Relaxed structures from a DFT study of the reaction Si-O + NH3 → Si-NH2 + H-O of one molecule with one Si-O bond in borophosphosilicate glass with three B and two P to 14 Si (modelled as Si28B6P4O75)

They can include metastable forms, forms that only their symmetry keeps from distorting, and reference structures, such as a clean host or a free molecule. Many lattices were held, and may come from another functional. Learned potentials proposed many of the starting structures, and made any amorphous part.

A cell of the film with the gas or its products, at a minimum along the reaction's path (6 B, 3 H, 1 N, 75 O, 4 P and 28 Si atoms), relaxed in r2SCAN+rVV10:
117
Lattice="11.6022 -0.2262 0.2442 -0.2275 11.764 -0.137 0.246 -0.1383 11.7051" pbc="T T T"
Si 5.872 8.511 0.048
O 1.063 9.942 0.1
B 4.74 1.049 0.177
O 8.276 1.491 0.189
O 5.198 7.075 0.403
O 4.915 9.74 0.446
O 8.189 10.747 0.64
O 9.649 3.587 0.788
O 2.315 3.317 0.894
O 7.247 8.603 0.903
Si 9.182 0.396 0.95
Si 10.05 5.121 1.101
O 2.268 7.963 1.183
P 1.72 9.311 1.347
O 4.864 0.495 1.431
O -0.051 5.444 1.438
B 7.905 9.679 1.434
O 4.198 4.874 1.549
Si 4.331 10.689 1.599
Si 5.144 6.176 1.746
O 2.727 10.434 1.755
P 2.894 4.111 1.961
O 6.643 5.593 2.035
O 9.029 5.789 2.146
B 0.81 5.893 2.392
O 0.58 9.408 2.415
O 9.27 0.803 2.54
B 7.784 6.22 2.481
O 2.01 5.235 2.618
O 8.271 9.701 2.74
O 4.6 7.059 2.983
O 5.034 10.293 2.991
O 3.344 3.273 3.208
O 0.504 6.889 3.266
O 7.647 7.247 3.356
Si 0.053 8.398 3.598
Si 8.496 8.545 3.849
O 10.065 8.221 3.921
P 8.894 0.749 4.061
O 7.32 0.859 4.101
H 6.157 5.347 4.368
Si 4.551 10.096 4.526
O 9.316 2.167 4.61
Si 4.618 7.08 4.602
O 2.944 10.245 4.576
O 5.131 2.165 4.748
Si 3.634 2.778 4.726
O 9.254 11.422 4.691
O 4.964 8.609 5.04
O 0.685 8.93 4.97
N 5.725 5.863 5.133
O 2.657 1.593 5.187
O 3.186 6.658 5.248
Si 6.15 1.005 5.252
O 0.104 1.921 5.321
O 7.896 8.888 5.305
O 5.236 11.319 5.352
O 1.042 5.07 5.468
Si 1.746 9.945 5.636
O 3.447 4.058 5.723
Si 10.349 2.515 5.835
O 10.434 4.13 5.755
H 5.332 5.183 5.78
H 7.23 6.049 5.832
B 11.343 5.093 6.011
Si 2.529 5.39 6.002
O 1.037 11.359 6
Si 1.351 1.205 6.064
O 8.101 6.34 6.215
O 10.939 6.311 6.521
Si 8.031 7.9 6.586
O 6.76 1.519 6.654
O 2.457 9.201 6.867
O 9.505 8.217 7.229
O 9.824 2.19 7.315
O 1.423 1.85 7.542
O 2.423 5.697 7.572
O 6.877 8.234 7.642
P 10.672 7.319 7.676
O 0.225 8.329 7.845
Si 6.738 1.278 8.253
O 4.449 8.631 8.411
Si 3.005 9.316 8.363
O 5.675 0.136 8.645
O 3.05 10.907 8.647
O 8.18 0.784 8.745
Si 9.586 1.568 8.775
Si 5.82 7.903 8.794
O 10.124 6.459 8.884
O 3.61 1.724 8.977
Si 2.054 2.171 8.999
O 5.597 6.304 9.002
O 6.382 2.639 9.054
Si 2.162 5.329 9.132
O 10.663 0.474 9.202
Si 4.232 0.281 9.349
O 2.005 3.739 9.259
O 2.134 8.694 9.571
O 0.803 5.937 9.707
O 0.224 10.603 9.708
B 4.744 5.578 9.799
O 9.611 2.743 9.904
O 3.425 5.922 9.926
O 1.265 1.359 10.156
O 6.41 8.473 10.184
Si 11.032 6.457 10.265
Si 0.836 9.268 10.329
Si 11.614 0.11 10.45
O 5.155 4.461 10.44
Si 6.134 3.214 10.556
O 11.309 7.93 10.851
O 4.344 0.135 10.954
O 7.545 3.688 11.2
Si 8.906 2.84 11.368
O 10.157 5.716 11.377
O 5.52 2.116 11.572
O 10.868 0.204 11.905

A cell of the film after the reaction (6 B, 3 H, 1 N, 75 O, 4 P and 28 Si atoms), relaxed in r2SCAN+rVV10:
117
Lattice="11.6022 -0.2262 0.2442 -0.2275 11.764 -0.137 0.246 -0.1383 11.7051" pbc="T T T"
Si 5.813 8.508 0.037
O 1.123 9.924 0.055
B 4.719 1.035 0.157
O 8.322 1.479 0.161
O 5.136 7.084 0.415
O 4.87 9.749 0.435
O 9.703 3.575 0.748
O 8.184 10.743 0.659
Si 9.203 0.379 0.946
O 2.287 3.348 0.926
O 7.197 8.616 0.879
Si 10.053 5.113 1.096
O 2.22 7.914 1.198
P 1.697 9.275 1.332
O 4.787 0.494 1.418
O -0.053 5.482 1.43
B 7.855 9.677 1.437
O 4.16 4.902 1.608
Si 4.289 10.689 1.598
Si 5.117 6.199 1.779
O 2.697 10.38 1.791
P 2.863 4.131 2.004
O 6.623 5.594 1.96
O 9.008 5.71 2.155
O 0.505 9.385 2.345
B 0.786 5.915 2.411
O 9.292 0.805 2.533
B 7.758 6.163 2.452
O 1.969 5.249 2.665
O 8.189 9.681 2.757
O 4.62 7.117 3.005
O 5.02 10.337 2.985
O 3.289 3.287 3.249
O 0.451 6.893 3.301
O 7.642 7.191 3.335
Si 0.013 8.418 3.578
Si 8.446 8.506 3.835
O 10.024 8.23 3.927
P 8.903 0.767 4.052
O 7.335 0.896 4.086
Si 4.521 10.167 4.518
O 9.343 2.187 4.592
Si 4.6 7.132 4.635
O 2.917 10.358 4.564
O 5.152 2.206 4.719
O 9.248 11.437 4.691
Si 3.659 2.821 4.757
O 0.662 8.996 4.922
H 6.651 5.982 4.983
O 4.887 8.688 5.047
Si 6.161 1.054 5.235
O 2.706 1.618 5.246
N 5.666 5.971 5.203
O 3.147 6.681 5.234
O 0.149 1.989 5.276
O 7.837 8.76 5.308
O 5.24 11.373 5.34
O 1.07 5.046 5.565
Si 1.723 10.002 5.605
Si 10.376 2.538 5.812
O 3.472 4.077 5.773
O 10.428 4.174 5.75
B 11.384 5.098 6.045
Si 2.577 5.413 6.044
O 1.001 11.403 5.997
Si 1.362 1.246 6.061
H 5.529 5.505 6.092
H 8.978 5.745 6.061
O 8.139 6.199 6.21
O 10.938 6.323 6.531
O 6.775 1.569 6.637
Si 8.033 7.776 6.575
O 2.427 9.218 6.816
O 9.49 8.204 7.204
O 9.876 2.197 7.296
O 1.37 1.877 7.546
O 2.488 5.744 7.616
P 10.679 7.354 7.687
O 6.892 8.016 7.651
O 0.217 8.388 7.831
Si 6.746 1.323 8.234
O 4.445 8.541 8.296
Si 3.025 9.283 8.295
O 5.699 0.168 8.629
O 3.117 10.864 8.603
O 8.191 0.827 8.717
Si 9.613 1.572 8.755
Si 5.783 7.81 8.785
O 3.59 1.699 8.927
O 10.133 6.491 8.888
Si 2.044 2.172 8.988
O 6.378 2.675 9.048
O 5.557 6.227 9.057
O 10.655 0.452 9.204
Si 2.173 5.33 9.156
Si 4.245 0.274 9.313
O 2.02 3.74 9.251
O 2.161 8.668 9.516
O 0.786 5.918 9.691
O 0.272 10.602 9.676
O 9.648 2.754 9.877
B 4.716 5.534 9.89
O 3.401 5.891 10.024
O 1.259 1.365 10.153
O 6.325 8.456 10.163
Si 11.036 6.461 10.277
Si 0.878 9.261 10.288
Si 11.626 0.094 10.439
O 5.138 4.426 10.536
Si 6.153 3.202 10.573
O 11.342 7.936 10.835
O 4.325 0.139 10.919
O 7.578 3.671 11.19
Si 8.944 2.83 11.344
O 10.142 5.743 11.387
O 5.563 2.073 11.565
O 10.888 0.151 11.901

A cell of the film after the gas was taken out (6 B, 75 O, 4 P and 28 Si atoms), relaxed in r2SCAN+rVV10:
113
Lattice="11.6022 -0.2262 0.2442 -0.2275 11.764 -0.137 0.246 -0.1383 11.7051" pbc="T T T"
O 1.02 9.894 0.045
B 4.744 1.037 0.13
O 10.568 0.229 0.216
O 8.332 1.562 0.231
Si 5.725 8.522 0.245
O 4.703 9.724 0.548
O 5.136 7.078 0.702
O 2.458 3.533 0.84
O 9.672 3.685 0.811
O 8.058 10.851 0.839
Si 9.173 0.436 1.018
Si 10.159 5.21 1.041
O 7.088 8.722 1.099
O 2.231 8 1.274
O 4.701 0.537 1.407
O 0.07 5.52 1.353
P 1.617 9.327 1.354
B 7.788 9.771 1.624
Si 4.165 10.755 1.646
O 2.554 10.493 1.823
O 4.362 4.824 1.936
P 2.935 4.18 2.047
Si 5.311 6.139 2.017
O 6.847 5.601 2.051
O 9.209 5.977 2.084
O 0.387 9.397 2.312
B 0.859 5.974 2.372
B 7.952 6.259 2.52
O 9.408 0.897 2.578
O 2.07 5.359 2.641
O 8.225 9.74 2.913
O 4.93 10.445 3.024
O 3.059 3.199 3.266
O 0.44 6.916 3.272
O 4.96 6.962 3.356
O 7.798 7.217 3.469
Si 0.037 8.441 3.606
Si 8.513 8.575 3.999
P 9.003 0.884 4.094
O 7.439 1.053 4.08
O 10.083 8.325 4.133
O 5.158 2.209 4.505
O 9.461 2.295 4.628
Si 4.578 10.34 4.596
Si 3.673 2.803 4.72
O 0.841 9.034 4.842
O 2.996 10.529 4.765
O 9.525 -0.218 4.89
Si 4.931 7.292 4.932
Si 6.231 1.212 5.18
O 4.987 8.892 5.155
O 0.234 2.004 5.331
O 5.387 11.515 5.35
O 2.794 1.65 5.42
O 1.324 5.166 5.523
O 3.545 6.714 5.519
O 7.843 8.805 5.453
O 3.711 4.117 5.66
O 10.683 4.231 5.734
Si 1.743 10.056 5.674
Si 10.501 2.628 5.849
O 6.209 6.712 5.766
B 11.616 5.165 6.032
Si 2.821 5.401 6.097
O 1.004 11.434 6.101
Si 1.407 1.275 6.171
Si 7.407 7.592 6.439
O 6.734 1.853 6.577
O 11.244 6.363 6.607
O 8.746 6.641 6.669
O 2.287 9.172 6.908
O 9.96 2.339 7.336
P 10.082 7.097 7.371
O 10.314 8.53 7.453
O 1.362 1.92 7.652
O 2.712 5.529 7.687
O 6.924 8.1 7.883
Si 6.696 1.542 8.168
Si 2.999 9.328 8.334
O 4.419 8.59 8.403
O 5.65 0.355 8.475
O 3.131 10.918 8.569
O 8.136 1.043 8.657
Si 9.596 1.703 8.769
O 9.999 6.374 8.769
O 6.294 2.841 9.049
Si 5.748 7.858 8.956
O 3.527 1.764 9.078
Si 1.976 2.218 9.122
O 10.561 0.522 9.242
Si 2.171 5.329 9.195
O 5.495 6.277 9.204
Si 4.258 0.341 9.28
O 1.881 3.773 9.444
O 0.784 6.087 9.417
O 2.036 8.711 9.47
O 0.238 10.667 9.636
O 9.649 2.843 9.934
B 4.649 5.577 10.024
O 3.326 5.924 10.144
Si 10.98 6.488 10.077
O 1.168 1.393 10.252
Si 0.776 9.311 10.264
O 6.242 8.452 10.37
Si 11.536 0.125 10.457
Si 6.12 3.273 10.612
O 11.199 8.002 10.58
O 5.084 4.482 10.687
O 4.466 0.092 10.861
O 7.554 3.726 11.216
O 10.262 5.728 11.28
Si 8.934 2.914 11.397
O 5.575 2.084 11.558

A cell of the film with the gas or its products, at a minimum along the reaction's path (6 B, 3 H, 1 N, 75 O, 4 P and 28 Si atoms), relaxed in r2SCAN+rVV10:
117
Lattice="11.6022 -0.2262 0.2442 -0.2275 11.764 -0.137 0.246 -0.1383 11.7051" pbc="T T T"
O 8.322 1.595 0.179
Si 5.551 8.666 0.196
O 0.352 9.273 0.178
O 5.05 7.155 0.529
O 2.3 3.566 0.556
O 9.7 3.755 0.585
O 8.124 10.836 0.604
Si 10.26 5.268 0.714
O 7.11 8.71 0.73
Si 9.198 0.443 0.891
O 4.832 9.821 1.043
O 2.291 10.59 0.976
P 1.498 9.256 1.235
O 4.508 0.67 1.253
O 0.062 5.594 1.253
O 2.316 8.043 1.257
B 7.834 9.717 1.329
O 4.323 4.753 1.529
O 9.168 6.186 1.46
Si 3.803 10.944 1.538
O 6.851 5.617 1.643
Si 5.282 6.06 1.708
P 2.896 4.129 1.753
B 7.958 6.296 2.088
B 0.901 5.987 2.256
O 9.459 0.824 2.459
O 2.086 5.287 2.484
O 0.687 9.516 2.535
O 8.277 9.622 2.609
O 3.098 3.061 2.892
O 4.942 6.646 3.145
O 3.718 10.898 3.133
O 0.552 6.935 3.184
O 7.875 7.106 3.182
Si 0.129 8.43 3.642
Si 8.556 8.483 3.731
O 7.44 1.048 3.85
O 10.138 8.309 3.938
P 8.991 0.819 3.953
O 5.159 2.187 4.31
Si 3.647 2.744 4.398
O 4.965 8.895 4.379
O 9.476 2.208 4.516
Si 4.325 10.364 4.528
Si 4.838 7.298 4.595
O 9.206 11.453 4.62
Si 6.226 1.161 4.951
O 0.83 8.923 4.989
O 5.414 11.441 5.032
O 2.794 1.58 5.146
O 7.83 8.762 5.145
O 0.264 1.93 5.174
O 3.609 4.149 5.186
O 3.429 6.807 5.233
O 1.248 5.271 5.498
O 6.054 6.827 5.561
O 3.134 10.23 5.567
Si 10.524 2.522 5.732
O 10.677 4.127 5.652
B 11.515 5.169 5.838
Si 2.827 5.421 5.809
Si 1.455 1.216 6.003
Si 1.613 9.906 5.99
O 0.952 11.395 6.048
O 10.95 6.416 6.098
Si 7.236 7.715 6.226
O 6.77 1.75 6.36
O 8.466 6.636 6.592
P 9.904 7.032 7.084
O 10.013 2.178 7.212
O 10.076 8.463 7.291
O 3.034 5.359 7.396
O 1.78 9.059 7.362
O 1.507 1.921 7.455
O 6.681 8.433 7.546
Si 6.723 1.424 7.949
O 5.636 0.264 8.198
O 4.314 8.425 8.251
O 10.078 6.144 8.387
O 8.149 0.895 8.471
Si 2.953 9.217 8.488
O 3.16 10.824 8.545
Si 9.62 1.526 8.628
O 6.335 2.719 8.847
O 0.988 6.14 8.832
Si 2.36 5.302 8.858
Si 5.826 8.021 8.907
O 3.576 1.673 9.024
Si 2.055 2.214 8.953
Si 4.333 0.248 9.144
O 10.581 0.335 9.119
O 1.996 3.785 9.225
O 5.679 6.404 9.159
H 8.502 8.38 9.186
H 8.128 6.783 9.327
Si 11.163 6.396 9.599
N 7.853 7.719 9.624
O 9.687 2.67 9.788
B 4.762 5.639 9.805
O 0.396 10.672 9.777
O 3.426 5.963 9.861
O 11.189 7.964 9.947
O 2.215 8.766 9.87
O 1.143 1.47 10.055
O 5.642 8.852 10.332
Si 0.713 9.192 10.253
Si 11.589 0.131 10.367
Si 6.157 3.245 10.378
O 5.139 4.467 10.381
H 8.012 7.768 10.633
O 4.739 0.028 10.694
O 10.662 5.609 10.888
O 7.604 3.713 10.95
Si 8.962 2.89 11.229
O 5.593 2.136 11.413
B 5.032 0.935 11.675
O 10.852 0.193 11.815

A cell of the film with the gas or its products, at a minimum along the reaction's path (6 B, 3 H, 1 N, 75 O, 4 P and 28 Si atoms), relaxed in r2SCAN+rVV10:
117
Lattice="11.6022 -0.2262 0.2442 -0.2275 11.764 -0.137 0.246 -0.1383 11.7051" pbc="T T T"
Si 5.696 8.419 0.094
O 4.67 9.611 0.413
O 5.127 6.969 0.55
O 2.445 3.432 0.686
O 9.656 3.607 0.65
O 8.016 10.778 0.719
Si 9.172 0.335 0.835
Si 10.156 5.125 0.885
O 7.075 8.633 0.924
O 2.186 7.904 1.087
O 4.662 0.428 1.245
O 0.064 5.427 1.205
P 1.577 9.233 1.186
B 7.761 9.682 1.479
Si 4.128 10.651 1.502
O 2.518 10.384 1.683
O 4.358 4.715 1.778
P 2.927 4.079 1.891
O 6.845 5.494 1.894
O 9.204 5.895 1.926
Si 5.308 6.029 1.863
O 0.345 9.29 2.143
B 0.857 5.881 2.22
O 9.412 0.805 2.399
B 7.945 6.158 2.367
O 2.069 5.264 2.485
O 8.195 9.628 2.768
O 4.897 10.352 2.88
O 3.054 3.1 3.111
O 0.44 6.819 3.127
O 4.956 6.851 3.202
O 7.782 7.108 3.324
Si 0.02 8.344 3.448
P 9.007 0.787 3.913
O 7.44 0.948 3.912
Si 8.496 8.466 3.851
O 10.066 8.215 3.986
O 5.15 2.087 4.343
O 9.457 2.203 4.447
Si 4.573 10.235 4.457
Si 3.669 2.688 4.56
O 9.304 11.453 4.578
O 0.828 8.957 4.671
O 2.997 10.43 4.659
Si 4.928 7.181 4.779
Si 6.236 1.101 5.017
O 4.986 8.781 4.997
O 2.775 1.536 5.241
O 0.216 1.911 5.191
O 5.405 11.4 5.202
O 7.835 8.693 5.313
O 1.335 5.063 5.371
O 3.547 6.599 5.37
O 3.716 3.997 5.509
O 10.692 4.16 5.487
Si 1.722 9.959 5.536
B 0.022 5.3 5.598
O 6.204 6.598 5.615
Si 10.493 2.562 5.661
Si 1.398 1.181 6.02
Si 2.831 5.282 5.95
O 0.986 11.34 5.96
Si 7.402 7.473 6.29
O 6.732 1.752 6.414
O 11.248 6.26 6.446
O 8.745 6.521 6.508
O 2.229 9.048 6.769
O 9.938 2.35 7.157
P 10.08 6.984 7.201
O 10.296 8.423 7.267
O 1.392 1.844 7.49
O 2.726 5.401 7.54
O 6.929 7.967 7.745
Si 6.721 1.452 8.007
O 4.407 8.426 8.197
Si 3.003 9.204 8.164
O 5.701 0.252 8.352
O 3.196 10.793 8.352
O 8.177 0.967 8.472
Si 9.621 1.674 8.584
O 10.004 6.284 8.609
Si 5.731 7.725 8.797
H 9.414 9.676 8.751
O 3.541 1.637 8.917
O 6.314 2.75 8.887
O 10.651 0.534 9
Si 1.986 2.096 8.979
Si 2.178 5.208 9.047
Si 4.282 0.22 9.112
O 5.507 6.144 9.067
O 0.787 5.97 9.248
O 1.905 3.654 9.314
O 2.073 8.625 9.346
H 8.141 10.509 9.342
O 0.289 10.586 9.42
N 8.984 10.006 9.619
O 9.629 2.792 9.771
B 4.642 5.454 9.878
Si 10.997 6.393 9.912
O 3.326 5.826 9.992
O 1.177 1.264 10.096
Si 0.786 9.237 10.09
H 8.663 9.173 10.109
O 6.187 8.353 10.212
Si 11.51 0.014 10.261
O 11.215 7.917 10.381
Si 6.11 3.155 10.454
O 5.052 4.346 10.533
O 4.455 -0.05 10.695
O 7.529 3.627 11.076
O 10.274 5.657 11.127
Si 8.922 2.829 11.238
O 5.57 1.945 11.375
O 1.229 9.685 11.591
O 10.817 0.011 11.744
B 4.971 0.769 11.665
O 8.578 1.332 11.759

A cell of the film with the gas or its products, at a minimum along the reaction's path (6 B, 3 H, 1 N, 75 O, 4 P and 28 Si atoms), relaxed in r2SCAN+rVV10:
117
Lattice="11.6022 -0.2262 0.2442 -0.2275 11.764 -0.137 0.246 -0.1383 11.7051" pbc="T T T"
O 8.276 1.506 0.154
O 0.397 9.39 0.196
O 9.807 3.581 0.535
O 2.399 3.428 0.57
Si 5.372 8.504 0.554
O 7.967 10.752 0.581
Si 10.366 5.099 0.668
O 7.007 8.586 0.707
Si 9.114 0.314 0.847
O 4.989 6.981 0.912
O 2.432 10.576 0.988
O 2.351 8.014 1.108
P 1.591 9.26 1.192
B 7.791 9.568 1.25
O 4.658 0.617 1.264
O 0.081 5.464 1.346
O 9.185 6.009 1.275
O 4.914 9.724 1.513
O 4.416 4.492 1.705
O 6.912 5.366 1.707
Si 3.888 10.95 1.674
P 2.943 3.953 1.808
Si 5.361 5.801 1.934
B 8.041 6.084 2.011
B 0.985 5.877 2.281
O 9.442 0.69 2.405
O 2.166 5.164 2.478
O 8.42 9.422 2.451
O 0.857 9.474 2.545
O 3.007 2.872 2.953
O 8.03 6.901 3.103
O 0.745 6.881 3.183
O 3.678 11.012 3.268
O 5.099 6.327 3.41
Si 8.701 8.303 3.584
Si 0.273 8.37 3.613
O 7.475 0.968 3.849
O 10.279 8.174 3.83
P 9.024 0.722 3.91
O 5.159 2.007 4.258
O 9.546 2.116 4.435
Si 3.68 2.623 4.425
O 4.879 8.785 4.353
Si 4.343 10.303 4.571
O 9.242 11.359 4.581
Si 4.87 7.204 4.72
Si 6.259 1.051 4.945
O 7.958 8.572 4.99
O 0.886 8.911 4.988
O 3.768 4.074 5.125
O 5.521 11.301 5.061
O 0.292 1.873 5.22
O 2.838 1.551 5.297
O 1.35 5.024 5.426
O 3.462 6.712 5.364
O 10.708 4.052 5.65
B 0.032 5.248 5.591
Si 10.528 2.444 5.703
O 6.089 6.83 5.724
O 3.184 10.204 5.655
Si 2.908 5.257 5.813
Si 1.639 9.897 6.009
Si 1.469 1.203 6.1
Si 7.483 7.518 6.118
O 0.976 11.378 6.117
O 11.198 6.296 6.176
O 6.758 1.731 6.333
O 8.686 6.384 6.384
O 9.919 2.083 7.145
P 10.03 6.86 7.058
O 10.083 8.309 7.232
O 3.073 5.078 7.394
O 1.769 9.063 7.389
O 1.476 1.947 7.537
O 7.192 8.245 7.526
Si 6.662 1.438 7.928
H 7.98 8.591 7.982
O 5.491 0.35 8.124
O 4.348 8.652 8.281
O 8.062 0.817 8.447
O 10.152 6.043 8.402
Si 2.897 9.31 8.528
Si 9.555 1.428 8.569
H 7.112 10.176 8.64
O 3.043 10.919 8.641
O 1.112 6.18 8.758
O 6.342 2.727 8.855
Si 2.439 5.261 8.864
O 10.521 0.23 9.028
Si 1.978 2.241 9.059
Si 4.28 0.317 9.188
O 3.506 1.732 9.177
Si 5.591 8.425 9.341
O 1.944 3.813 9.377
O 5.838 6.785 9.428
N 6.782 9.645 9.434
Si 11.264 6.306 9.596
O 9.666 2.548 9.743
O 3.571 6.014 9.724
O 0.335 10.595 9.689
B 4.936 5.83 9.823
O 2.195 8.757 9.879
O 11.202 7.849 10.045
O 1.013 1.435 10.073
Si 11.505 0.041 10.302
O 5.343 4.629 10.329
Si 0.686 9.158 10.269
H 6.725 10.241 10.251
Si 6.203 3.292 10.386
O 4.849 0.062 10.681
O 4.964 8.685 10.841
O 10.918 5.4 10.857
O 7.672 3.662 10.962
Si 8.993 2.782 11.208
O 5.564 2.208 11.424
O 10.742 0.027 11.737
B 5.108 0.956 11.689

A cell of the film after the reaction (6 B, 3 H, 1 N, 75 O, 4 P and 28 Si atoms), relaxed in r2SCAN+rVV10:
117
Lattice="11.6022 -0.2262 0.2442 -0.2275 11.764 -0.137 0.246 -0.1383 11.7051" pbc="T T T"
O 8.261 1.515 0.25
O 0.296 9.39 0.268
O 2.579 3.622 0.577
O 9.763 3.592 0.581
Si 10.351 5.104 0.568
Si 5.497 8.541 0.593
O 7.971 10.766 0.715
Si 9.106 0.337 0.956
O 9.149 6.076 1.006
O 7.086 8.578 0.95
O 2.3 10.599 1.024
O 4.98 7.108 1.13
O 0.067 5.481 1.241
O 2.261 8.046 1.197
O 4.526 0.645 1.337
P 1.479 9.281 1.271
B 7.96 9.552 1.35
O 4.834 9.813 1.31
O 6.959 5.492 1.738
Si 3.771 10.956 1.671
P 2.973 4.1 1.888
O 4.434 4.675 2.014
B 8.162 6.121 1.953
B 0.895 5.915 2.236
Si 5.456 5.945 2.155
O 8.819 9.318 2.368
O 9.421 0.72 2.524
O 2.09 5.258 2.514
O 0.732 9.501 2.613
O 2.924 2.967 2.985
O 8.425 6.774 3.111
O 0.523 6.882 3.124
O 3.556 10.994 3.26
Si 8.811 8.264 3.616
O 5.484 6.434 3.685
Si 0.259 8.363 3.706
O 7.402 1.196 3.856
P 8.917 0.836 3.997
O 10.301 8.314 4.227
O 4.789 8.876 4.207
O 5.08 2.136 4.296
O 9.527 2.182 4.529
Si 3.578 2.686 4.459
Si 4.297 10.369 4.555
O 7.724 8.646 4.701
O 8.962 11.455 4.73
Si 4.98 7.407 4.87
Si 6.178 1.167 4.953
O 1.143 8.742 4.981
O 5.479 11.396 4.964
O 0.24 1.806 5.239
O 3.611 4.11 5.204
O 2.78 1.533 5.27
O 3.574 6.767 5.396
O 1.31 5.327 5.562
Si 10.541 2.462 5.788
O 10.791 4.05 5.758
O 3.252 10.243 5.754
B 11.568 5.15 5.914
Si 2.893 5.389 5.881
Si 1.707 9.819 6.028
O 0.948 11.256 5.988
Si 1.43 1.087 6.059
O 10.942 6.365 6.118
O 5.99 7.538 6.129
H 8.018 10.453 6.075
Si 7.42 8.349 6.324
O 6.654 1.758 6.388
O 8.614 7.164 6.578
O 7.617 9.912 6.785
P 10.068 7.209 7.106
O 9.945 2.086 7.229
O 10.599 8.542 7.363
O 1.807 9.018 7.427
O 1.445 1.705 7.546
O 3.098 5.207 7.468
Si 6.602 1.444 7.98
O 5.462 0.332 8.23
O 10.018 6.274 8.403
O 4.295 8.577 8.407
O 8.018 0.869 8.479
N 7.068 8.236 8.46
Si 9.516 1.434 8.637
O 0.994 6.193 8.641
Si 2.86 9.287 8.61
H 7.453 9.161 8.676
O 3.012 10.891 8.679
Si 2.259 5.21 8.845
H 7.727 7.542 8.826
O 6.262 2.739 8.906
Si 1.897 2.147 9.036
O 10.436 0.211 9.13
O 3.447 1.72 9.233
O 1.717 3.732 9.18
Si 5.528 7.934 9.225
Si 4.223 0.301 9.257
O 5.493 6.328 9.349
Si 11.18 6.323 9.563
O 0.264 10.564 9.744
O 9.62 2.552 9.81
B 4.613 5.493 9.979
O 3.268 5.763 9.972
O 2.147 8.751 9.963
O 0.971 1.391 10.119
O 11.162 7.799 10.189
Si 11.445 0.014 10.379
Si 0.627 9.141 10.351
Si 6.151 3.205 10.47
O 5.088 4.388 10.584
O 10.906 5.264 10.721
O 5.505 8.561 10.714
O 4.719 -0.009 10.766
O 7.612 3.658 11.006
Si 8.943 2.783 11.269
O 5.651 2.055 11.484
O 10.731 0.03 11.839
B 5.05 0.883 11.756
